Orthorhombic Cs2PdF3Cl from first principles

Cs2PdF3Cl was modelled from K2PdF3Cl (Amm2; itself a constructed crystal) by replacing K by Cs.

Method
Structure relaxed by r2SCAN in our DFT code. Relaxed separately: the hybrid HSE06 (our DFT code) and PBEsol (our DFT code).

Computing times, on virtual CPUs of a shared AMD EPYC server
Method | k-points | One run
r2SCAN (our DFT code) | 7×4×4 | 51 s on 1 CPU
PBEsol (our DFT code) | 7×4×4 | 32 s on 1 CPU
r2SCAN+D3(BJ)-ATM (our DFT code) | 7×4×4 | 34 s on 1 CPU
mBEEF (VASP) | 7×4×4 | not given
HISS (our DFT code) | 4×3×3 | 61 s on 1 CPU
HSE06 (our DFT code) | 4×3×3 | 52 s on 1 CPU
One run is the wall time to compute the 7-atom cell from scratch, at fixed geometry with those k-points, plus any analysis of its bands, orbitals and charges, which differs between methods. Semilocal runs correct the energies, forces and stresses of HISS (our DFT code) and HSE06 (our DFT code) for a coarse k-mesh, and a single run's time leaves them out.

The HSE06 k-mesh is coarse, which can put its gap about 0.05 eV off.

Structure
data_Cs2PdF3Cl
_symmetry_space_group_name_H-M 'Amm2'
_symmetry_Int_Tables_number 38
_cell_length_a 4.104
_cell_length_b 10.325
_cell_length_c 8.645
_cell_angle_alpha 90
_cell_angle_beta 90
_cell_angle_gamma 90
loop_
_atom_site_label
_atom_site_fract_x
_atom_site_fract_y
_atom_site_fract_z
F1 0.5 0 0.0401
F2 0.5 0.1911 0.2653
Cl1 0.5 0 0.536
Cs1 0 0.2821 0.4989
Pd1 0.5 0 0.2718

Cs has 6 F at 3.03 to 3.10 Å; Pd has 1 Cl at 2.28 and 3 F at 1.97 to 2.00 Å.

Properties
Property | Method and value
Band gap (eV) | r2SCAN gives 2.22, HSE06 gives 3.96, PBEsol gives 1.87
Formation energy (eV/atom) | r2SCAN gives −2.207, HSE06 gives −2.131, PBEsol gives −1.997
Volume per atom (Å³) | r2SCAN gives 26.17, HSE06 gives 27.38, PBEsol gives 25.64
Mean static permittivity | r2SCAN gives 5.2, PBEsol gives 5.8
Bulk modulus (GPa) | PBEsol gives 16
Long-wavelength refractive index | r2SCAN gives 1.57, PBEsol gives 1.61

In r2SCAN the gap is direct; the valence edge is mainly Pd d; the conduction edge is mainly Pd d and F p. The hybrid HISS in our DFT code disagrees on the band gap, giving 5.05 eV.

Stability
At 0 K, r2SCAN finds no imaginary vibration at the zone centre.